Relaxed structures: P63mc BeO(0001)A on R-3c LaAlO3(10-11)

8 cells of BeO(0001)A on 2 of LaAlO3(10-11), with [11-20] along [1-210]; the film is strained by −0.5% and −0.8% in the plane and +0.3% along its normal. The learned potential PET-MAD placed the film on the substrate, for up to three pairs of terminations. DFT then relaxed up to 6 Å on each side of the interface, with the rest of the substrate held and the rest of the film rigid, and the same atoms of each slab alone.

The interface (18 Al, 72 Be, 18 La and 126 O atoms), relaxed in r2SCAN+rVV10:
234
Lattice="-2.6799 4.6299 0 -7.9989 -4.6299 0 0 0 53.76" pbc="T T F"
O -4.789 -2.456 7.17
La -5.359 2.953 7.404
O -4.066 1.019 7.511
O -1.353 0.257 7.664
Al -2.611 1.28 8.543
Al -5.303 -3.054 8.674
O -8.142 -0.026 9.376
O -6.57 -2.244 9.6
La -5.304 -0.007 9.641
La -0.034 -0.005 9.552
O -6.543 2.113 9.619
O -1.362 2.174 9.556
O -3.908 2.468 9.613
O -2.909 -0.06 9.7
Al -8.044 -1.533 10.525
Al -5.334 3.061 10.718
O -4.108 -0.907 11.732
O -9.399 -0.793 11.665
O -6.765 -0.633 11.705
La -2.653 1.562 11.743
O -7.96 -3.048 11.792
O -1.423 -0.66 11.797
La -8.059 1.513 11.807
O -5.233 1.535 11.815
Al -5.338 -0.035 12.844
Al -2.69 4.606 12.833
O -5.355 -1.641 13.811
O -2.695 2.989 13.811
La -8.024 -1.554 13.933
La -2.685 -1.554 13.933
O -9.289 0.631 13.933
O -3.95 0.631 13.933
O -6.619 0.718 14.056
O -1.28 0.718 14.056
Al -5.35 -3.096 15.025
Al -2.69 1.534 15.025
O -6.76 -2.28 15.994
O -4.1 2.349 15.994
O -4.09 -2.194 16.117
La -5.355 -0.009 16.117
La -0.015 -0.009 16.117
O -1.431 2.436 16.117
O -8.024 0.078 16.239
O -2.685 0.078 16.239
Al -8.019 -1.551 17.208
Al -2.68 -1.551 17.208
O -8.014 -3.18 18.177
O -5.355 1.449 18.177
La -5.345 -3.094 18.3
O -6.609 -0.909 18.3
La -2.685 1.536 18.3
O -3.95 3.721 18.3
O -9.279 -0.822 18.423
O -3.939 -0.822 18.423
Al -5.35 -0.006 19.392
Al -0.01 -0.006 19.392
O -6.76 0.81 20.36
O -1.42 0.81 20.36
O -6.75 -3.733 20.483
La -8.014 -1.548 20.483
La -2.675 -1.548 20.483
O -4.09 0.897 20.483
O -5.345 -1.461 20.606
O -2.685 3.169 20.606
Al -5.356 -3.091 21.601
Al -2.699 1.539 21.578
O -8.056 -0.103 22.532
O -2.732 -0.093 22.551
La -5.33 0.011 22.647
La -0.015 -0.009 22.686
O -6.65 2.175 22.75
O -1.325 2.18 22.692
O -6.63 -2.36 22.751
O -3.983 2.268 22.752
Al -8.02 -1.564 23.673
Al -5.341 3.081 23.833
O -1.336 -0.621 24.724
O -9.38 -0.772 24.813
O -6.765 -0.694 24.791
O -4.074 -0.707 24.809
O -7.976 -3.025 24.909
La -2.732 1.521 24.865
La -5.269 -3.005 25.006
O -5.249 1.555 24.965
Al -5.459 -0.02 25.839
Al -0.133 -0.025 25.974
La -8.116 -1.541 26.693
O -6.733 -3.892 27.032
O -5.364 -1.434 26.988
O -6.649 0.715 27.015
O -1.399 0.821 27.022
O -2.713 3.062 26.995
Be -6.661 -3.829 28.546
Be -5.356 -1.553 28.489
Be -6.724 0.801 28.504
Be -1.382 0.783 28.521
Be -2.725 3.087 28.503
Be -2.659 -1.508 28.869
Be -4.001 0.806 28.936
O -5.336 -3.056 29.199
O -1.353 -0.753 29.22
O -3.992 -0.739 29.194
O -5.335 1.583 29.198
O -2.695 1.565 29.235
O -8.02 -3.066 29.258
O -9.36 -0.759 29.256
O -6.675 -0.747 29.26
Be -8.013 -1.52 29.437
Be -5.342 -3.061 30.798
Be -1.34 -0.746 30.841
Be -8.017 -3.145 30.874
Be -4.018 -0.761 30.87
Be -9.427 -0.712 30.873
Be -6.603 -0.703 30.872
Be -5.367 1.57 30.871
Be -2.666 1.579 30.85
O -8.016 -1.52 31.34
O -6.674 -3.834 31.427
O -5.334 -1.522 31.419
O -2.68 -1.521 31.403
O -6.682 0.807 31.418
O -4.022 0.792 31.397
O -1.354 0.785 31.426
O -2.7 3.111 31.427
Be -6.676 -3.835 33.052
Be -8.016 -1.52 33.052
Be -5.347 -1.52 33.052
Be -2.677 -1.52 33.052
Be -6.686 0.795 33.052
Be -4.017 0.795 33.052
Be -1.347 0.795 33.052
Be -2.687 3.11 33.052
O -8.013 -3.062 33.591
O -5.343 -3.062 33.591
O -9.352 -0.747 33.591
O -6.683 -0.747 33.591
O -4.013 -0.747 33.591
O -1.343 -0.748 33.591
O -5.353 1.567 33.591
O -2.683 1.567 33.591
Be -8.014 -3.061 35.243
Be -5.344 -3.061 35.243
Be -9.354 -0.746 35.243
Be -6.684 -0.746 35.243
Be -4.015 -0.746 35.243
Be -1.345 -0.746 35.243
Be -5.355 1.569 35.243
Be -2.685 1.569 35.243
O -6.678 -3.833 35.781
O -8.018 -1.518 35.781
O -5.348 -1.518 35.781
O -2.678 -1.518 35.781
O -6.688 0.797 35.781
O -4.018 0.797 35.781
O -1.349 0.797 35.781
O -2.688 3.111 35.781
Be -6.676 -3.835 37.431
Be -8.016 -1.52 37.431
Be -5.347 -1.52 37.431
Be -2.677 -1.52 37.431
Be -6.686 0.795 37.431
Be -4.017 0.795 37.431
Be -1.347 0.795 37.431
Be -2.687 3.11 37.431
O -8.013 -3.062 37.97
O -5.343 -3.062 37.97
O -9.352 -0.747 37.97
O -6.683 -0.747 37.97
O -4.013 -0.747 37.97
O -1.343 -0.748 37.97
O -5.353 1.567 37.97
O -2.683 1.567 37.97
Be -8.014 -3.061 39.622
Be -5.344 -3.061 39.622
Be -9.354 -0.746 39.622
Be -6.684 -0.746 39.622
Be -4.015 -0.746 39.622
Be -1.345 -0.746 39.622
Be -5.355 1.569 39.622
Be -2.685 1.569 39.622
O -6.678 -3.833 40.16
O -8.018 -1.518 40.16
O -5.348 -1.518 40.16
O -2.678 -1.518 40.16
O -6.688 0.797 40.16
O -4.018 0.797 40.16
O -1.349 0.797 40.16
O -2.688 3.111 40.16
Be -6.676 -3.835 41.81
Be -8.016 -1.52 41.81
Be -5.347 -1.52 41.81
Be -2.677 -1.52 41.81
Be -6.686 0.795 41.81
Be -4.017 0.795 41.81
Be -1.347 0.795 41.81
Be -2.687 3.11 41.81
O -8.013 -3.062 42.349
O -5.343 -3.062 42.349
O -9.352 -0.747 42.349
O -6.683 -0.747 42.349
O -4.013 -0.747 42.349
O -1.343 -0.748 42.349
O -5.353 1.567 42.349
O -2.683 1.567 42.349
Be -5.343 -3.061 43.987
Be -8.014 -3.031 43.983
Be -9.326 -0.761 43.983
Be -6.71 -0.761 43.983
Be -3.987 -0.761 43.983
Be -1.371 -0.761 43.983
Be -5.354 1.599 43.983
Be -2.683 1.569 43.987
O -6.664 -3.825 44.544
O -8.017 -1.518 44.495
O -5.348 -1.533 44.545
O -2.678 -1.518 44.495
O -6.7 0.803 44.545
O -4.004 0.804 44.544
O -1.361 0.803 44.545
O -2.688 3.097 44.545
Be -6.907 -3.966 46.125
Be -5.348 -1.245 46.122
Be -6.45 0.662 46.124
Be -4.247 0.664 46.125
Be -1.111 0.663 46.124
Be -2.689 3.385 46.122
Be -8.016 -1.517 46.238
Be -2.677 -1.517 46.238
O -8.009 -3.057 46.65
O -9.35 -0.747 46.647
O -6.685 -0.746 46.649
O -4.01 -0.747 46.647
O -1.346 -0.746 46.649
O -5.35 1.573 46.65

The strained slab of P63mc BeO(0001)A alone (72 Be and 72 O atoms), relaxed in r2SCAN+rVV10:
144
Lattice="-2.6799 4.6299 0 -7.9989 -4.6299 0 0 0 33.6" pbc="T T F"
O -4.017 -2.292 7.24
O -1.358 2.337 7.241
Be -8.217 -1.633 8.223
Be -5.159 -1.635 8.222
Be -2.878 -1.633 8.223
Be -6.696 1.02 8.222
Be -1.356 1.02 8.222
Be -2.499 2.995 8.222
O -6.692 -0.75 8.538
O -1.353 -0.75 8.539
Be -6.686 -3.837 8.822
Be -4.027 0.793 8.822
O -7.989 -3.084 9.009
O -5.384 -3.083 9.009
O -9.361 -0.713 9.009
O -4.022 -0.713 9.009
O -5.329 1.546 9.009
O -2.724 1.546 9.009
Be -6.693 -0.751 10.421
Be -1.353 -0.75 10.421
Be -8.037 -3.057 10.612
Be -5.338 -3.057 10.612
Be -9.362 -0.767 10.612
Be -4.023 -0.767 10.612
Be -5.377 1.573 10.612
Be -2.679 1.573 10.612
O -6.686 -3.837 11.146
O -8.01 -1.513 11.105
O -5.374 -1.513 11.105
O -2.67 -1.513 11.105
O -6.697 0.773 11.105
O -4.027 0.792 11.146
O -1.357 0.773 11.105
O -2.714 3.117 11.105
Be -6.686 -3.837 12.757
Be -8.025 -1.522 12.757
Be -5.356 -1.522 12.757
Be -2.686 -1.522 12.757
Be -6.696 0.793 12.757
Be -4.026 0.793 12.757
Be -1.356 0.793 12.757
Be -2.696 3.108 12.757
O -8.022 -3.065 13.296
O -5.352 -3.065 13.296
O -9.362 -0.75 13.296
O -6.692 -0.75 13.296
O -4.022 -0.75 13.296
O -1.353 -0.75 13.296
O -5.362 1.565 13.296
O -2.693 1.565 13.296
Be -8.023 -3.063 14.948
Be -5.354 -3.063 14.948
Be -9.363 -0.748 14.948
Be -6.694 -0.748 14.948
Be -4.024 -0.748 14.948
Be -1.354 -0.748 14.948
Be -5.364 1.567 14.948
Be -2.694 1.567 14.948
O -6.687 -3.836 15.486
O -8.027 -1.521 15.486
O -5.357 -1.521 15.486
O -2.688 -1.521 15.486
O -6.697 0.794 15.486
O -4.028 0.794 15.486
O -1.358 0.794 15.486
O -2.698 3.109 15.486
Be -6.686 -3.837 17.136
Be -8.025 -1.522 17.136
Be -5.356 -1.522 17.136
Be -2.686 -1.522 17.136
Be -6.696 0.793 17.136
Be -4.026 0.793 17.136
Be -1.356 0.793 17.136
Be -2.696 3.108 17.136
O -8.022 -3.065 17.675
O -5.352 -3.065 17.675
O -9.362 -0.75 17.675
O -6.692 -0.75 17.675
O -4.022 -0.75 17.675
O -1.353 -0.75 17.675
O -5.362 1.565 17.675
O -2.693 1.565 17.675
Be -8.023 -3.063 19.327
Be -5.354 -3.063 19.327
Be -9.363 -0.748 19.327
Be -6.694 -0.748 19.327
Be -4.024 -0.748 19.327
Be -1.354 -0.748 19.327
Be -5.364 1.567 19.327
Be -2.694 1.567 19.327
O -6.687 -3.836 19.865
O -8.027 -1.521 19.865
O -5.357 -1.521 19.865
O -2.688 -1.521 19.865
O -6.697 0.794 19.865
O -4.028 0.794 19.865
O -1.358 0.794 19.865
O -2.698 3.109 19.865
Be -6.686 -3.837 21.515
Be -8.025 -1.522 21.515
Be -5.356 -1.522 21.515
Be -2.686 -1.522 21.515
Be -6.696 0.793 21.515
Be -4.026 0.793 21.515
Be -1.356 0.793 21.515
Be -2.696 3.108 21.515
O -8.022 -3.065 22.054
O -5.352 -3.065 22.054
O -9.362 -0.75 22.054
O -6.692 -0.75 22.054
O -4.022 -0.75 22.054
O -1.353 -0.75 22.054
O -5.362 1.565 22.054
O -2.693 1.565 22.054
Be -5.352 -3.063 23.692
Be -8.023 -3.033 23.688
Be -9.336 -0.764 23.688
Be -6.72 -0.763 23.688
Be -3.996 -0.764 23.688
Be -1.38 -0.763 23.688
Be -5.364 1.597 23.688
Be -2.692 1.567 23.692
O -6.673 -3.828 24.249
O -8.026 -1.521 24.2
O -5.357 -1.535 24.25
O -2.687 -1.52 24.2
O -6.71 0.801 24.25
O -4.014 0.802 24.249
O -1.37 0.801 24.25
O -2.698 3.095 24.25
Be -6.916 -3.969 25.829
Be -5.358 -1.247 25.827
Be -6.46 0.66 25.829
Be -4.257 0.661 25.829
Be -1.12 0.66 25.829
Be -2.698 3.383 25.827
Be -8.026 -1.519 25.943
Be -2.686 -1.519 25.943
O -8.019 -3.059 26.355
O -9.359 -0.749 26.352
O -6.695 -0.748 26.354
O -4.019 -0.749 26.352
O -1.355 -0.748 26.354
O -5.359 1.571 26.355

The interface (18 Al, 72 Be, 18 La and 126 O atoms), relaxed in r2SCAN+rVV10:
234
Lattice="-2.6799 4.6299 0 -7.9989 -4.6299 0 0 0 53.76" pbc="T T F"
O -4.753 -2.666 7.142
La -2.863 -1.477 7.406
O -4.018 0.647 7.606
O -3.156 3.271 7.741
Al -2.894 1.679 8.612
Al -7.982 1.533 8.69
O -7.948 -0.041 9.45
O -2.518 -0.115 9.48
O -6.639 -2.395 9.602
La -5.338 0.006 9.645
O -1.377 2.182 9.55
O -6.629 2.299 9.607
La -2.737 4.594 9.569
O -4.038 2.103 9.93
Al -8.045 -1.563 10.546
Al -2.682 -1.536 10.744
O -9.414 -0.734 11.637
O -4.087 -0.658 11.647
O -6.748 -0.712 11.748
O -1.42 -0.69 11.831
La -8.067 1.508 11.825
La -2.639 1.53 11.813
O -8.031 -3.025 11.859
O -5.5 1.631 11.947
Al -5.37 -0.004 12.869
Al -2.696 4.61 12.858
O -5.355 -1.641 13.839
O -2.695 2.989 13.839
La -8.024 -1.554 13.961
La -2.685 -1.554 13.961
O -9.289 0.631 13.961
O -3.95 0.631 13.961
O -6.619 0.718 14.084
O -1.28 0.718 14.084
Al -5.35 -3.096 15.053
Al -2.69 1.534 15.053
O -6.76 -2.28 16.022
O -4.1 2.349 16.022
O -4.09 -2.194 16.145
La -5.355 -0.009 16.145
La -0.015 -0.009 16.145
O -1.431 2.436 16.145
O -8.024 0.078 16.267
O -2.685 0.078 16.267
Al -8.019 -1.551 17.236
Al -2.68 -1.551 17.236
O -8.014 -3.18 18.205
O -5.355 1.449 18.205
La -5.345 -3.094 18.328
O -6.609 -0.909 18.328
La -2.685 1.536 18.328
O -3.95 3.721 18.328
O -9.279 -0.822 18.451
O -3.939 -0.822 18.451
Al -5.35 -0.006 19.42
Al -0.01 -0.006 19.42
O -6.76 0.81 20.388
O -1.42 0.81 20.388
O -6.75 -3.733 20.511
La -8.014 -1.548 20.511
La -2.675 -1.548 20.511
O -4.09 0.897 20.511
O -5.345 -1.461 20.634
O -2.685 3.169 20.634
Al -5.356 -3.091 21.627
Al -2.699 1.539 21.604
O -8.056 -0.102 22.561
O -2.733 -0.091 22.581
La -5.33 0.012 22.671
La -0.016 -0.009 22.709
O -1.325 2.179 22.72
O -6.629 -2.36 22.779
O -6.651 2.175 22.778
O -3.983 2.268 22.779
Al -8.02 -1.564 23.7
Al -5.341 3.081 23.861
O -9.381 -0.774 24.841
O -6.766 -0.695 24.819
O -4.073 -0.709 24.838
O -1.337 -0.622 24.752
O -7.976 -3.025 24.936
La -2.733 1.519 24.885
La -5.269 -3.006 25.026
O -5.249 1.555 24.993
Al -5.459 -0.021 25.866
Al -0.133 -0.026 26.001
La -8.117 -1.543 26.717
O -5.367 -1.435 27.015
O -6.647 0.714 27.043
O -1.398 0.82 27.05
O -2.714 3.06 27.023
O -6.734 -3.895 27.06
Be -5.357 -1.555 28.515
Be -6.725 0.799 28.531
Be -1.381 0.782 28.548
Be -2.725 3.086 28.53
Be -6.66 -3.83 28.572
Be -2.659 -1.51 28.894
Be -4.001 0.804 28.96
O -5.336 -3.057 29.227
O -1.354 -0.755 29.247
O -3.992 -0.74 29.221
O -5.335 1.581 29.225
O -8.02 -3.067 29.285
O -9.36 -0.761 29.283
O -6.675 -0.749 29.288
O -2.695 1.563 29.262
Be -8.013 -1.522 29.459
Be -5.343 -3.063 30.825
Be -8.017 -3.147 30.901
Be -4.019 -0.762 30.895
Be -9.427 -0.715 30.899
Be -6.604 -0.705 30.898
Be -1.341 -0.748 30.867
Be -5.367 1.568 30.897
Be -2.667 1.577 30.876
O -8.017 -1.522 31.37
O -5.334 -1.523 31.446
O -2.681 -1.523 31.43
O -6.683 0.805 31.445
O -4.022 0.791 31.425
O -6.675 -3.836 31.455
O -1.355 0.783 31.453
O -2.701 3.109 31.454
Be -6.677 -3.837 33.078
Be -8.017 -1.522 33.078
Be -5.347 -1.522 33.078
Be -2.678 -1.522 33.078
Be -6.687 0.793 33.078
Be -4.018 0.793 33.078
Be -1.348 0.793 33.078
Be -2.688 3.108 33.078
O -8.013 -3.064 33.617
O -5.344 -3.064 33.617
O -9.353 -0.75 33.617
O -6.684 -0.749 33.617
O -4.014 -0.75 33.617
O -1.344 -0.749 33.617
O -5.354 1.565 33.617
O -2.684 1.566 33.617
Be -8.015 -3.063 35.269
Be -5.345 -3.063 35.269
Be -9.355 -0.748 35.269
Be -6.685 -0.748 35.269
Be -4.015 -0.748 35.269
Be -1.346 -0.748 35.269
Be -5.355 1.567 35.269
Be -2.686 1.567 35.269
O -6.679 -3.835 35.807
O -8.018 -1.52 35.807
O -5.349 -1.52 35.807
O -2.679 -1.52 35.807
O -6.689 0.795 35.807
O -4.019 0.795 35.807
O -1.349 0.795 35.807
O -2.689 3.11 35.807
Be -6.677 -3.837 37.457
Be -8.017 -1.522 37.457
Be -5.347 -1.522 37.457
Be -2.678 -1.522 37.457
Be -6.687 0.793 37.457
Be -4.018 0.793 37.457
Be -1.348 0.793 37.457
Be -2.688 3.108 37.457
O -8.013 -3.064 37.996
O -5.344 -3.064 37.996
O -9.353 -0.75 37.996
O -6.684 -0.749 37.996
O -4.014 -0.75 37.996
O -1.344 -0.749 37.996
O -5.354 1.565 37.996
O -2.684 1.566 37.996
Be -8.015 -3.063 39.648
Be -5.345 -3.063 39.648
Be -9.355 -0.748 39.648
Be -6.685 -0.748 39.648
Be -4.015 -0.748 39.648
Be -1.346 -0.748 39.648
Be -5.355 1.567 39.648
Be -2.686 1.567 39.648
O -6.679 -3.835 40.186
O -8.018 -1.52 40.186
O -5.349 -1.52 40.186
O -2.679 -1.52 40.186
O -6.689 0.795 40.186
O -4.019 0.795 40.186
O -1.349 0.795 40.186
O -2.689 3.11 40.186
Be -6.677 -3.837 41.836
Be -8.017 -1.522 41.836
Be -5.347 -1.522 41.836
Be -2.678 -1.522 41.836
Be -6.687 0.793 41.836
Be -4.018 0.793 41.836
Be -1.348 0.793 41.836
Be -2.688 3.108 41.836
O -8.013 -3.064 42.375
O -5.344 -3.064 42.375
O -9.353 -0.75 42.375
O -6.684 -0.749 42.375
O -4.014 -0.75 42.375
O -1.344 -0.749 42.375
O -5.354 1.565 42.375
O -2.684 1.566 42.375
Be -7.987 -3.078 44.009
Be -5.371 -3.078 44.009
Be -9.354 -0.718 44.009
Be -6.683 -0.748 44.013
Be -4.015 -0.718 44.009
Be -1.344 -0.748 44.013
Be -5.328 1.551 44.009
Be -2.711 1.552 44.009
O -6.678 -3.835 44.521
O -4.018 0.795 44.521
O -8.005 -1.513 44.57
O -5.361 -1.514 44.571
O -2.665 -1.513 44.57
O -6.689 0.78 44.571
O -1.349 0.78 44.571
O -2.701 3.116 44.571
Be -6.689 1.068 46.148
Be -1.35 1.068 46.148
Be -8.248 -1.653 46.151
Be -5.111 -1.655 46.15
Be -2.908 -1.653 46.151
Be -2.452 2.975 46.15
Be -6.677 -3.834 46.264
Be -4.018 0.796 46.264
O -8.01 -3.064 46.673
O -5.346 -3.062 46.675
O -9.35 -0.744 46.676
O -4.011 -0.744 46.676
O -5.351 1.566 46.673
O -2.687 1.567 46.675

The interface (18 Al, 72 Be, 18 La and 126 O atoms), relaxed in r2SCAN+rVV10:
234
Lattice="-2.6799 4.6299 0 -7.9989 -4.6299 0 0 0 53.76" pbc="T T F"
O -4.753 -2.666 6.861
La -2.863 -1.477 7.125
O -4.018 0.647 7.325
O -3.156 3.271 7.46
Al -2.894 1.679 8.331
Al -7.982 1.533 8.409
O -2.518 -0.115 9.199
O -7.948 -0.041 9.169
O -6.639 -2.395 9.321
O -1.377 2.182 9.269
O -6.629 2.299 9.326
La -2.737 4.594 9.288
La -5.338 0.006 9.364
O -4.038 2.103 9.649
Al -8.045 -1.563 10.265
Al -2.682 -1.536 10.463
O -9.414 -0.734 11.356
O -4.087 -0.658 11.366
O -6.748 -0.712 11.467
O -1.42 -0.69 11.55
La -8.067 1.508 11.544
La -2.639 1.53 11.533
O -8.031 -3.025 11.578
O -5.5 1.631 11.666
Al -5.37 -0.004 12.588
Al -2.696 4.61 12.577
O -5.355 -1.641 13.558
O -2.695 2.989 13.558
La -8.024 -1.554 13.681
La -2.685 -1.554 13.681
O -9.289 0.631 13.681
O -3.95 0.631 13.681
O -6.619 0.718 13.803
O -1.28 0.718 13.803
Al -5.35 -3.096 14.772
Al -2.69 1.534 14.772
O -6.76 -2.28 15.741
O -4.1 2.349 15.741
O -4.09 -2.194 15.864
La -5.355 -0.009 15.864
La -0.015 -0.009 15.864
O -1.431 2.436 15.864
O -8.024 0.078 15.987
O -2.685 0.078 15.987
Al -8.019 -1.551 16.955
Al -2.68 -1.551 16.955
O -8.014 -3.18 17.924
O -5.355 1.449 17.924
La -5.345 -3.094 18.047
O -6.609 -0.909 18.047
La -2.685 1.536 18.047
O -3.95 3.721 18.047
O -9.279 -0.822 18.17
O -3.939 -0.822 18.17
Al -5.35 -0.006 19.139
Al -0.01 -0.006 19.139
O -6.76 0.81 20.108
O -1.42 0.81 20.108
O -6.75 -3.733 20.23
La -8.014 -1.548 20.23
La -2.675 -1.548 20.23
O -4.09 0.897 20.23
O -5.345 -1.461 20.353
O -2.685 3.169 20.353
Al -2.673 1.526 21.335
Al -8.012 1.518 21.352
O -7.963 -0.144 22.211
O -2.652 -0.126 22.257
La -5.342 0.014 22.335
La -0.031 0.003 22.378
O -1.271 2.164 22.416
O -6.599 2.156 22.465
O -6.585 -2.418 22.619
O -3.936 2.224 22.601
Al -8.023 -1.536 23.504
Al -5.322 3.086 23.615
O -9.4 -0.639 24.311
O -4.061 -0.66 24.404
O -6.81 -0.569 24.559
O -1.368 -0.561 24.58
La -2.646 1.58 24.611
La -5.36 -3.013 24.698
O -8.124 -2.962 24.831
O -5.364 1.627 24.902
Al -5.347 -0.046 25.414
Al -10.543 -0.099 25.566
O -9.282 0.724 26.644
O -2.511 2.993 26.557
O -5.463 -1.19 26.689
La -7.955 -1.562 27.032
Be -2.72 3.028 28.212
Be -5.221 -1.492 28.285
Be -9.253 0.801 28.298
Be -3.937 0.821 28.694
O -6.566 -2.32 28.79
O -4.018 -2.288 28.84
O -10.626 -0.001 28.789
O -7.929 0.064 28.802
O -2.646 0.052 28.834
Be -1.328 0.739 28.752
Be -6.608 0.87 28.751
O -3.917 2.306 28.842
O -1.331 2.285 28.782
O -5.288 0.049 28.888
Be -9.281 -2.266 30.429
Be -6.623 -2.29 30.403
Be -3.946 -2.237 30.426
Be -3.968 2.373 30.417
Be -10.595 -0.006 30.474
Be -7.973 -0.006 30.451
Be -5.288 0.005 30.543
Be -2.637 -0.029 30.451
O -7.954 -1.529 30.994
O -5.299 -1.522 31.023
O -9.291 0.788 30.994
O -6.633 0.794 30.993
O -3.956 0.79 31.016
O -1.273 0.786 30.966
O -5.294 3.104 31.025
O -2.611 3.108 31.01
Be -7.955 -1.525 32.644
Be -5.285 -1.525 32.644
Be -9.294 0.79 32.644
Be -6.625 0.79 32.644
Be -3.955 0.79 32.644
Be -1.285 0.79 32.644
Be -5.295 3.105 32.644
Be -2.625 3.105 32.644
O -9.288 -2.297 33.183
O -6.619 -2.297 33.183
O -10.628 0.018 33.183
O -7.959 0.018 33.183
O -5.289 0.018 33.183
O -2.619 0.018 33.183
O -6.629 2.333 33.183
O -3.959 2.333 33.183
Be -9.289 -2.295 34.834
Be -6.619 -2.295 34.834
Be -10.629 0.02 34.834
Be -7.959 0.02 34.834
Be -5.289 0.02 34.834
Be -2.62 0.02 34.834
Be -6.629 2.335 34.834
Be -3.959 2.335 34.834
O -7.955 -1.523 35.373
O -5.285 -1.523 35.373
O -9.295 0.792 35.373
O -6.625 0.792 35.373
O -3.955 0.792 35.373
O -1.286 0.792 35.373
O -5.295 3.107 35.373
O -2.626 3.107 35.373
Be -7.955 -1.525 37.022
Be -5.285 -1.525 37.022
Be -9.294 0.79 37.022
Be -6.625 0.79 37.022
Be -3.955 0.79 37.022
Be -1.285 0.79 37.022
Be -5.295 3.105 37.022
Be -2.625 3.105 37.022
O -9.288 -2.297 37.562
O -6.619 -2.297 37.562
O -10.628 0.018 37.562
O -7.959 0.018 37.562
O -5.289 0.018 37.562
O -2.619 0.018 37.562
O -6.629 2.333 37.562
O -3.959 2.333 37.562
Be -9.289 -2.295 39.213
Be -6.619 -2.295 39.213
Be -10.629 0.02 39.213
Be -7.959 0.02 39.213
Be -5.289 0.02 39.213
Be -2.62 0.02 39.213
Be -6.629 2.335 39.213
Be -3.959 2.335 39.213
O -7.955 -1.523 39.751
O -5.285 -1.523 39.751
O -9.295 0.792 39.751
O -6.625 0.792 39.751
O -3.955 0.792 39.751
O -1.286 0.792 39.751
O -5.295 3.107 39.751
O -2.626 3.107 39.751
Be -7.955 -1.525 41.401
Be -5.285 -1.525 41.401
Be -9.294 0.79 41.401
Be -6.625 0.79 41.401
Be -3.955 0.79 41.401
Be -1.285 0.79 41.401
Be -5.295 3.105 41.401
Be -2.625 3.105 41.401
O -9.288 -2.297 41.94
O -6.619 -2.297 41.94
O -10.628 0.018 41.94
O -7.959 0.018 41.94
O -5.289 0.018 41.94
O -2.619 0.018 41.94
O -6.629 2.333 41.94
O -3.959 2.333 41.94
Be -9.289 -2.295 43.556
Be -6.619 -2.305 43.591
Be -10.62 0.026 43.592
Be -7.967 0.025 43.591
Be -5.281 0.026 43.592
Be -2.627 0.025 43.591
Be -6.63 2.335 43.556
Be -3.959 2.325 43.591
O -7.954 -1.523 44.094
O -5.286 -1.522 44.095
O -6.625 0.792 44.095
O -1.285 0.792 44.095
O -5.295 3.107 44.094
O -2.626 3.108 44.095
O -9.294 0.792 44.218
O -3.955 0.792 44.218
Be -8.045 -1.574 45.705
Be -5.198 -1.576 45.705
Be -6.627 0.894 45.707
Be -1.288 0.894 45.707
Be -5.386 3.056 45.705
Be -2.538 3.054 45.705
Be -9.296 0.792 45.972
Be -3.957 0.792 45.972
O -9.29 -2.296 46.206
O -6.63 2.334 46.206
O -6.621 -2.204 46.362
O -7.882 -0.025 46.364
O -5.367 -0.025 46.364
O -2.542 -0.025 46.364
O -3.961 2.426 46.362
O -2.707 4.605 46.364
Be -6.623 -0.751 46.937
Be -3.963 3.878 46.937
